CdPSeTe2 (C2/m)

This crystal was built from ZnPSeS2 (C2/m; itself a constructed crystal) by replacing Zn by Cd, then replacing S by Te.

Method
Structure relaxed by HSE06+D3 in the program VASP. Relaxed separately: r2SCAN+D3(BJ) (our DFT code) and the machine-learned potential PET-OMat-S+D3(BJ).

Computing times, on virtual CPUs of a shared AMD EPYC server
Method | k-points | One run
HSE06+D3 (VASP) | 2×2×2 | not given
r2SCAN+D3(BJ) (our DFT code) | 5×5×4 | 1.8 min on 1 CPU
TASK (VASP) | 5×5×4 | not given
r2SCAN+D4 (VASP) | 5×5×4 | not given
PBE0 (VASP) | 3×3×2 | not given
PET-OMat-S+D3(BJ) | n/a | under 1 s on 1 CPU
One run is the wall time to compute the 10-atom cell from scratch, at fixed geometry with those k-points, plus any analysis of its bands, orbitals and charges, which differs between methods. Semilocal runs correct the energies, forces and stresses of HSE06+D3 (VASP) for a coarse k-mesh, and a single run's time leaves them out.

A machine-learned potential finds that this structure, once disturbed, distorts and gains at least 8 meV per atom. Spin-orbit coupling is left out of the properties listed below, though the crystal holds Te. The formation energy's elemental references include orthorhombic P. HSE06+D3 (VASP): In tests on layered crystals, this functional mostly had a layer's own lattice within 1%, but put the layers 2 to 3% too far apart. The HSE06+D3 k-mesh is coarse, which can put its gap about 0.1 eV off.

Structure
The crystal is monoclinic (C2/m). Its primitive cell in extended XYZ format, in Å:
10
Lattice="3.3679 -6.0537 0.2838 3.3679 6.0537 0.2838 -1.63 0 7.0653" pbc="T T T"
P 1.92 0 6.236
P 3.186 0 1.396
Te 4.28 -1.975 2.302
Te 0.826 1.975 5.331
Te 0.826 -1.975 5.331
Te 4.28 1.975 2.302
Cd 3.368 -4.016 0.284
Cd 3.368 4.016 0.284
Se 1.031 0 1.738
Se 4.075 0 5.895

Properties
Property | HSE06+D3 | r2SCAN+D3(BJ) | PET-OMat-S+D3(BJ)
Band gap (eV) | 1.63 | 1.07 | n/a
Formation energy (eV/atom) | n/a | −0.222 | −0.123
Volume per atom (Å³) | 29.37 | 29.00 | 28.20
Harmonic-mean electron mass (m_e) | n/a | 0.363 | n/a
Harmonic-mean hole mass (m_e) | n/a | 0.57 | n/a
Highest TO phonon at Γ (cm⁻¹) | 452 | 435 | 424

PBEsol+D3(BJ) in the program GPAW disagrees on the band gap, giving 0.31 eV. Local-orbital LDA in the program CP2K disagrees on the band gap, giving 0.45 eV.

Stability
At 0 K, HSE06+D3 finds a vibration that is very soft or unstable.